Relaxed structures: amorphous Y46Al28Zr26 oxide

A learned potential made each cell by melting and quenching, and DFT then relaxed it at 0 K.

A cell of the glass, with its volume free (Al11O62Y17Zr10), relaxed in r2SCAN+rVV10:
100
Lattice="10.8754 0 0 0 10.8754 0 0 0 10.8754" pbc="T T T"
O 2.016 2.442 0.218
O 1.786 7.702 0.229
Al 0.281 2.187 0.256
Y 3.844 8.294 0.447
Y 8.497 3.382 0.972
O 4.672 3.945 1.065
Zr 5.893 5.569 1.097
O 2.418 10.45 1.297
Y 6.171 0.969 1.358
O 7.602 7.123 1.36
O 5.141 9.887 1.42
O 10.234 2.19 1.754
O 9.654 5.086 1.766
Y 0.685 8.985 1.818
O 7.892 10.329 1.793
O 2.141 4.739 1.942
O 5.156 7.286 1.897
Zr 6.628 8.692 2.409
O 7.523 2.231 2.608
O 6.902 4.669 2.594
O 2.785 8.35 2.8
O 4.631 1.323 2.936
O 10.218 7.678 2.932
Y 3.767 3.467 3.002
Y 0.465 4.004 3.036
Zr 3.696 10.321 3.002
O 1.933 2.312 3.183
Y 8.463 6.121 3.42
O 0.147 10.464 3.439
Y 9.074 0.851 3.502
O 4.121 5.564 3.924
Al 3.055 6.973 3.917
Al 7.081 3.328 4.027
O 5.486 9.777 3.999
O 7.092 7.677 4.069
O 1.461 6.267 4.242
Al 0.043 7.251 4.443
O 10.377 2.127 4.681
O 5.431 3.475 4.701
O 2.924 10.791 4.764
O 8.185 4.396 4.904
Zr 1.593 1.592 4.968
O 7.384 1.82 5.104
Al 10.76 9.905 5.079
O 0.943 3.957 5.225
O 9.067 10.211 5.308
Y 5.173 1.037 5.449
Al 4.819 4.968 5.428
O 9.766 6.382 5.386
O 3.573 7.688 5.475
O 0.683 8.427 5.546
O 3.35 2.311 5.727
Y 5.72 8.255 5.722
O 0.813 0.002 6.185
Al 10.529 3.082 6.233
Y 1.344 5.666 6.432
O 5.866 5.931 6.486
O 3.473 4.874 6.636
Y 2.57 9.326 6.614
O 4.666 10.079 6.696
Al 7.863 1.959 6.818
Y 8.219 5.515 6.84
Al 8.406 10.032 6.924
O 7.59 8.482 6.996
O 1.1 2.344 7.052
O 9.561 1.877 7.203
O 7.172 0.388 7.261
O 10.249 4.51 7.332
Zr 3.148 2.866 7.672
O 7.341 3.404 7.74
O 5.041 1.884 7.763
Zr 0.312 0.649 8.111
O 2.408 7.138 8.064
Zr 4.253 6.181 8.23
O 5.344 7.848 8.242
O 9.516 10.236 8.263
O 1.225 9.64 8.419
Al 7.071 8.001 8.621
Y 5.427 10.599 8.643
O 2.439 1.145 8.654
O 1.828 4.327 8.729
O 8.013 6.596 8.949
O 4.46 4.122 8.974
Al 0.082 4.465 8.952
Zr 6.164 3.003 9.328
O 10.799 6.184 9.351
Zr 0.898 7.97 9.408
O 7.074 9.399 9.686
O 3.713 9.802 9.741
O 10.863 0.711 10.224
O 10.321 3.504 10.247
O 4.328 6.297 10.347
O 4.87 1.395 10.391
Y 8.847 10.463 10.396
Zr 2.983 0.675 10.54
O 7.507 1.704 10.484
O 7.055 4.538 10.55
Y 2.834 4.544 10.841
O 10.173 8.607 10.777
Y 9.156 6.555 10.866

A cell of the glass, with its volume free (Al10O62Y18Zr10), relaxed in r2SCAN+rVV10:
100
Lattice="10.8319 0 0 0 10.8319 0 0 0 10.8319" pbc="T T T"
Zr 1.375 6.33 0.008
O 10.119 6.135 0.198
O 5.516 2.941 0.341
O 7.507 7.76 0.488
O 2.444 7.936 0.451
O 4.563 9.447 0.589
Al 3.833 2.398 0.724
O 8.433 2.238 0.807
O 2.18 3.037 0.824
O 7.356 5.31 0.776
Al 4.188 7.729 0.89
O 0.399 0.005 1.14
O 6.717 0.524 1.261
O 3.312 0.747 1.346
O 9.755 8.45 1.504
Zr 7.843 9.526 1.478
O 1.67 5.69 1.891
Zr 8.687 6.587 2.036
Y 0.561 3.795 2.156
Y 5.577 4.498 2.287
O 4.432 6.816 2.386
Zr 5.05 10.817 2.35
O 4.136 2.746 2.533
O 6.084 9.109 2.552
Zr 8.021 1.672 2.845
Zr 0.001 9.765 2.808
O 8.983 10.673 2.755
O 9.873 5.332 2.975
Al 2.745 1.646 3.111
O 9.828 2.64 3.177
O 6.986 3.303 3.296
O 7.132 5.858 3.328
O 1.299 0.468 3.539
O 1.469 8.494 3.478
O 8.313 8.075 3.648
O 6.429 0.652 3.659
Y 2.638 6.674 3.784
O 3.847 0.468 3.977
O 1.787 2.98 3.992
Y 5.949 7.54 4.002
Y 8.517 4.357 4.428
O 4.466 5.086 4.681
Y 10.73 1.628 4.927
O 3.99 8.138 4.916
Y 2.437 9.857 5.032
O 8.412 1.832 5.205
O 10.227 9.891 5.15
Y 5.616 0.865 5.55
Zr 8.707 8.597 5.613
O 10.088 3.555 5.908
Y 2.801 3.875 5.909
O 1.796 6.027 5.986
O 6.908 9.514 6.001
Al 5.447 5.173 6.143
O 8.976 6.494 6.173
O 1.523 0.754 6.411
O 7.006 4.303 6.44
O 6.265 6.724 6.416
O 4.112 10.453 6.572
O 4.12 2.236 6.703
O 1.689 8.783 6.826
Y 4.931 8.478 7.046
Y 10.75 5.253 7.064
O 6.734 1.517 7.248
Zr 8.479 2.605 7.155
O 4.29 4.73 7.411
Al 7.736 5.839 7.394
Al 1.99 7.195 7.424
Y 0.158 10.16 7.58
O 1.471 3.657 7.661
O 9.117 8.984 7.655
Zr 3.01 0.905 7.795
O 9.481 1.035 7.994
O 8.959 4.503 8.083
O 3.582 7.148 8.127
Y 7.534 10.507 8.257
Y 5.494 2.994 8.555
O 0.749 6.68 8.641
O 6.03 9.022 8.832
Al 4.244 5.764 9.036
O 7.922 6.659 8.985
O 3.476 10.222 9.081
O 1.279 1.1 9.228
O 5.968 5.095 9.153
O 7.626 2.626 9.312
O 3.583 2.272 9.506
Zr 1.702 3.163 9.613
O 0.303 9.463 9.619
O 5.912 0.715 9.664
Y 9.445 8.08 9.835
Al 5.046 10.038 9.832
O 2.738 5.1 9.888
Y 8.763 4.266 10.28
Al 6.674 6.427 10.285
Y 10.066 0.968 10.412
O 8.468 10.196 10.381
O 10.715 3.288 10.542
O 4.926 6.778 10.486
Al 6.869 1.786 10.787
Y 2.085 10.115 10.772

A cell of the glass, with its volume free (Al11O62Y17Zr10), relaxed in r2SCAN+rVV10:
100
Lattice="10.8859 0 0 0 10.8859 0 0 0 10.8859" pbc="T T T"
O 2.875 4.317 0.019
Al 6.439 4.608 0.103
O 3.267 7.233 0.142
O 8.523 2.844 0.251
Zr 5.202 7.824 0.284
Y 0.61 0.55 0.418
O 6.883 0.82 0.783
O 1.005 6.034 0.943
O 1.095 9.408 0.903
O 5.295 9.716 1.154
Y 9.691 6.265 1.276
Y 3.848 2.77 1.404
O 5.826 4.048 1.62
O 1.993 1.743 1.788
Zr 2.799 5.997 1.869
O 10.33 1.476 2.172
O 10.341 4.278 2.208
O 4.775 6.968 2.245
Y 8.652 2.883 2.348
O 7.729 6.777 2.387
Zr 6.519 10.679 2.536
O 8.423 9.828 2.555
O 2.618 4.171 2.704
Zr 0.865 2.973 2.956
Y 1.35 8.935 2.998
O 10.07 7.663 3.076
O 5.008 1.203 3.251
Al 8.116 8.249 3.298
Y 6.248 5.507 3.385
O 2.224 6.973 3.467
Al 4.678 8.164 3.605
O 6.317 8.861 3.628
O 3.487 9.425 3.553
O 7.649 1.187 3.678
Y 9.738 0.258 3.878
O 7.532 3.797 3.969
O 1.06 0.036 4.057
O 10.253 2.72 4.478
Zr 6.16 2.354 4.617
O 4.912 4.068 4.609
Y 3.146 0.391 4.696
O 1.93 2.637 4.825
Al 10.183 7.464 4.841
O 4.617 7.009 4.958
O 8.659 8.423 5.06
O 0.622 8.541 5.194
O 7.203 5.913 5.4
Y 8.828 4.306 5.822
O 10.239 6.016 5.787
O 4.627 1.837 5.9
Al 0.44 2.114 5.856
Zr 3.377 3.63 5.871
Y 2.431 7.356 5.947
O 10.051 0.747 6.057
Al 5.682 6.299 6.16
O 3.229 9.628 6.307
O 7.344 2.348 6.411
O 2.642 5.292 6.52
Al 7.779 8.507 6.592
O 1.724 1.127 6.817
O 7.128 10.15 6.776
Y 0.677 9.978 6.996
O 0.016 3.344 7.058
O 6.206 7.769 7.055
Zr 8.456 0.673 7.374
O 5.452 5.088 7.412
Zr 4.696 9.183 7.595
O 0.957 7.971 7.732
O 3.738 7.459 7.858
O 8.673 7.683 7.873
Y 5.72 2.499 7.956
O 3.556 3.131 7.978
O 8.632 4.836 8.077
Y 10.511 6.25 8.074
O 9.656 10.17 8.096
O 4.635 0.39 8.258
Zr 2.71 1.195 8.621
Al 10.78 2.876 8.721
Y 7.089 6.292 8.726
O 9.144 2.183 8.833
Y 3.637 5.378 8.803
O 7.076 0.741 9.133
O 1.559 5.868 9.137
O 1.792 10.343 9.104
O 1.137 2.065 9.618
O 6.655 3.61 9.551
O 4.607 9.168 9.649
Al 8.601 3.903 9.681
O 10.528 4.272 9.83
Y 8.929 9.009 9.801
Y 1.599 8.164 9.947
O 10.261 7.413 10.21
O 6.984 8.123 10.173
Zr 5.408 0.061 10.304
O 5.429 5.891 10.279
Al 8.228 1.265 10.455
O 4.007 1.437 10.509
Al 1.217 4.86 10.515
O 9.442 0.049 10.72
O 8.064 5.354 10.741

A cell of the glass, with its volume free (Al10O62Y18Zr10), relaxed in r2SCAN+rVV10:
100
Lattice="10.8389 0 0 0 10.8389 0 0 0 10.8389" pbc="T T T"
O 7.246 6.385 0.035
O 10.805 1.219 0.09
O 4.476 3.51 0.312
Zr 6.157 4.54 0.323
O 2.165 5.618 0.319
O 2.841 1.554 0.631
O 7.436 2.949 0.562
O 4.666 6.326 0.631
Al 10.612 7.4 0.626
O 8.006 0.047 0.665
O 6.402 8.979 0.723
O 5.302 0.801 0.85
O 3.462 9.259 0.841
O 9.149 8.354 0.86
O 10.274 5.698 1.131
O 1.012 8.189 1.479
Y 2.725 3.723 1.757
Al 7.994 9.401 1.828
Y 8.356 6.394 1.95
Y 2.968 7.286 1.91
Zr 3.534 0.089 1.985
Zr 7.029 1.476 1.964
O 0.556 3.465 2.184
Y 10.746 1.391 2.306
O 6.722 5.026 2.295
O 9.668 10.209 2.643
O 1.641 10.774 2.789
O 1.94 5.627 2.983
O 7.572 7.961 3.135
O 8.698 1.741 3.186
O 7.192 10.46 3.213
O 3.085 1.994 3.302
O 4.158 4.383 3.369
O 6.049 2.267 3.537
Zr 0.107 4.938 3.519
Y 0.414 8.923 3.515
Al 5.605 5.357 3.592
O 10.13 6.875 3.566
O 4.242 10.451 3.744
O 4.852 6.928 3.781
O 2.507 8.121 3.951
Al 8.776 10.79 4.111
Y 5.756 8.943 4.16
Al 2.144 0.853 4.405
O 0.466 1.496 4.513
Zr 4.416 2.806 4.711
O 9.205 4.582 4.672
Y 7.733 2.856 4.985
Y 2.858 5.953 4.951
O 6.292 4.673 5.059
Y 8.589 7.15 5.145
O 9.517 9.31 5.093
O 1.002 4.799 5.366
Al 2.815 8.887 5.519
O 1.687 10.21 5.468
O 8.715 0.841 5.716
O 3.047 1.628 5.889
O 7.027 8.536 5.925
O 3.872 4.329 6.087
O 4.397 9.239 6.212
O 5.681 2.375 6.361
Y 0.131 0.684 6.461
O 2.293 7.493 6.46
Y 10.138 4.412 6.802
O 9.621 6.644 7.04
O 7.988 3.614 7.081
Y 8.388 9.915 7.105
Zr 5.843 4.47 7.178
O 6.529 6.387 7.255
Y 4.569 0.716 7.425
O 0.361 2.571 7.402
Zr 5.713 8.382 7.606
Y 2.412 3.433 7.679
O 6.358 10.395 7.657
Y 0.669 7.686 7.898
O 10.438 9.695 7.951
O 4.188 4.674 8.525
O 1.444 5.426 8.454
Y 8.21 6.345 8.85
O 3.269 1.759 8.944
O 7.428 8.564 8.917
O 8.433 0.449 8.996
Y 8.07 2.656 9.146
O 9.538 4.437 9.154
O 6.727 4.455 9.192
O 4.527 9.939 9.208
O 5.889 1.592 9.337
O 5.039 7.33 9.254
O 2.403 7.928 9.334
Zr 3.341 6.133 9.58
O 1.62 10.539 9.706
O 10.466 7.058 9.754
Zr 6.571 10.504 9.908
O 1.414 3.211 9.959
Al 2.982 9.458 9.962
Al 1.621 1.441 10.162
Zr 0.38 4.856 10.201
Y 10.031 10.243 10.152
Al 4.411 1.887 10.406
Al 5.862 7.511 10.818

A cell of the glass, with its volume free (Al11O62Y17Zr10), relaxed in r2SCAN+rVV10:
100
Lattice="10.9648 0 0 0 10.9648 0 0 0 10.9648" pbc="T T T"
Al 4.061 5.416 0.026
Y 3.62 10.613 0.043
Y 0.678 5.203 0.497
O 4.172 4.04 1.056
O 0.448 7.594 1.092
O 9.815 9.765 1.05
Y 5.737 2.48 1.414
O 1.862 9.933 1.434
O 8.058 2.873 1.525
Zr 2.481 7.943 1.537
O 0.181 1.623 1.574
O 7.498 6.397 1.648
O 4.355 8.93 1.552
Y 8.842 0.685 1.751
O 4.009 1.021 1.785
O 10.059 5.252 1.995
O 3.633 6.358 2.288
O 1.69 3.952 2.431
Y 5.612 7.291 2.419
O 6.752 0.857 2.591
Zr 10.874 9.088 2.6
Al 8.848 6.214 2.713
Y 2.061 1.192 2.904
Y 10.527 3.43 3.033
Zr 3.567 4.427 3.044
Y 5.124 10.496 3.093
O 5.754 3.859 3.231
O 6.682 8.919 3.319
O 9.378 7.753 3.364
O 1.708 8.149 3.413
O 9.244 1.822 3.659
O 9.242 10.235 3.766
O 0.808 10.451 3.94
Al 8.194 8.865 4.188
O 8.253 5.509 4.273
O 3.271 10.938 4.334
O 3.261 2.844 4.371
Al 6.533 4.873 4.493
O 5.426 6.222 4.537
Y 7.288 1.882 4.6
Al 2.381 9.386 4.586
O 0.728 2.156 4.665
O 4.021 8.471 4.762
O 2.856 5.411 4.874
Zr 10.33 0.638 4.992
O 10.81 4.662 5
O 5.849 0.353 5.163
Al 3.91 6.768 5.362
Zr 1.682 3.881 5.614
Al 9.598 5.793 5.568
O 6.659 3.656 5.716
O 7.638 8.672 5.832
Y 4.106 1.499 5.969
O 8.756 1.334 6.131
O 10.098 7.429 6.157
O 1.691 9.141 6.204
Y 5.576 9.433 6.208
Al 0.035 8.805 6.712
O 10.422 10.473 6.747
O 2.486 2.555 7.023
O 8.876 5.33 7.1
O 3.621 7.064 7.082
O 3.887 10.65 7.234
O 1.332 4.839 7.424
O 6.363 6.229 7.629
Y 8.105 7.468 7.647
O 5.098 2.521 7.829
Y 6.769 4.118 7.856
Zr 9.115 0.845 8.075
O 6.972 0.553 8.229
O 6.254 8.822 8.224
Zr 2.243 9.986 8.161
O 10.86 1.923 8.399
O 8.484 2.868 8.427
Y 10.34 4.238 8.376
O 0.579 8.544 8.41
Y 1.845 6.628 8.579
Zr 3.237 3.108 8.822
Y 4.927 7.228 8.815
O 8.808 9.812 8.916
Al 5.642 1.321 9.196
O 4.031 4.974 9.229
Al 7.046 10.028 9.219
O 3.216 8.791 9.396
O 10.92 6.146 9.569
O 1.598 0.15 9.72
O 3.934 1.474 9.787
O 7.684 4.93 9.948
O 8.111 7.599 10.023
O 1.771 3.284 10.203
O 6.367 2.528 10.274
Y 10.128 8.429 10.281
O 5.844 10.695 10.336
O 9.267 1.171 10.442
Zr 0.388 1.731 10.416
Zr 8.327 3.104 10.561
O 10.304 3.656 10.562
O 2.573 6.403 10.844
Al 7.283 6.328 10.869
O 5.482 6.523 10.96

A cell of the glass, with its volume free (Al11O60Y17Zr9), relaxed in r2SCAN+rVV10:
97
Lattice="10.8046 0 0 0 10.8046 0 0 0 10.8046" pbc="T T T"
O 10.345 8.662 0.119
O 1.587 10.684 0.137
Al 10.439 2.005 0.322
O 3.394 1.914 0.473
O 3.135 8.611 0.524
O 9.537 3.519 0.588
Y 2.439 3.907 0.648
O 6.164 4.039 0.908
O 7.002 1.135 0.989
Y 8.897 10.296 1.016
O 5.741 7.249 1.106
Zr 3.344 0.006 1.243
O 3.952 5.483 1.338
O 10.091 1.201 1.882
Y 7.922 2.879 1.949
Y 10.109 7.087 1.879
O 6.867 9.448 1.934
Zr 3.383 7.27 2.029
Al 6.344 0.257 2.416
Al 5.386 4.746 2.428
O 1.448 7.184 2.578
O 1.436 3.716 2.696
O 4.671 0.49 2.836
O 9.78 9.172 2.756
Al 6.29 7.872 2.895
O 2.221 10.211 2.852
O 4.202 3.562 2.988
O 8.083 7.109 3.003
O 4.477 8.435 3.165
Y 0.294 0.066 3.495
O 6.769 4.037 3.459
O 7.201 1.234 3.599
O 10.132 5.574 3.569
O 5.676 6.204 3.629
O 9.153 3.332 3.657
Al 0.035 3.77 3.798
Al 2.734 3.965 3.918
O 3.167 5.703 4.245
Zr 8.2 5.292 4.367
Y 5.302 2.381 4.549
Zr 8.709 8.61 4.492
Y 3.575 9.876 4.549
O 6.689 8.797 4.598
O 0.21 2.08 4.77
Y 1.198 6.576 4.761
O 3.035 2.661 5.089
Al 4.713 5.848 5.101
O 9.547 10.431 5.134
Y 8.672 1.7 5.177
O 0.966 4.446 5.174
O 10.443 7.913 5.324
O 1.679 0.002 5.414
O 4.65 0.541 5.67
Al 1.711 1.715 5.679
O 8.028 6.817 5.717
O 5.013 4.31 5.867
O 2.395 8.231 6.03
O 8.634 4.063 6.079
O 6.713 2.088 6.349
O 4.692 6.937 6.495
Y 0.495 9.37 6.653
Y 6.576 8.039 6.857
Y 0.006 3.747 7.092
O 7.207 10.146 7.2
O 1.633 2.246 7.348
Zr 5.541 0.468 7.393
O 9.329 1.781 7.402
Al 3.535 8.006 7.376
Y 3.622 3.784 7.512
O 1.736 5.05 7.618
O 4.721 9.297 7.74
Zr 7.687 3.28 7.788
O 9.544 9.255 7.983
O 4.244 1.771 8.405
O 1.725 9.962 8.428
Zr 8.631 0.195 8.503
O 9.398 4.33 8.701
O 6.239 4.046 8.846
O 0.298 7.38 8.761
O 6.989 1.442 8.854
Al 1.569 6.123 8.947
O 2.889 7.347 8.915
O 6.955 7.294 9.018
Y 2.222 1.187 9.233
Zr 9.087 7.807 9.415
O 3.717 4.397 9.639
Zr 1.472 8.856 10.043
O 7.957 9.492 10.023
O 9.661 0.8 10.126
O 0.988 2.647 10.267
Al 9.999 4.794 10.29
Y 5.515 5.567 10.252
Y 5.468 2.164 10.361
O 0.922 5.388 10.453
Y 5.92 8.879 10.504
O 4.812 10.697 10.6
O 9.147 6.262 10.803
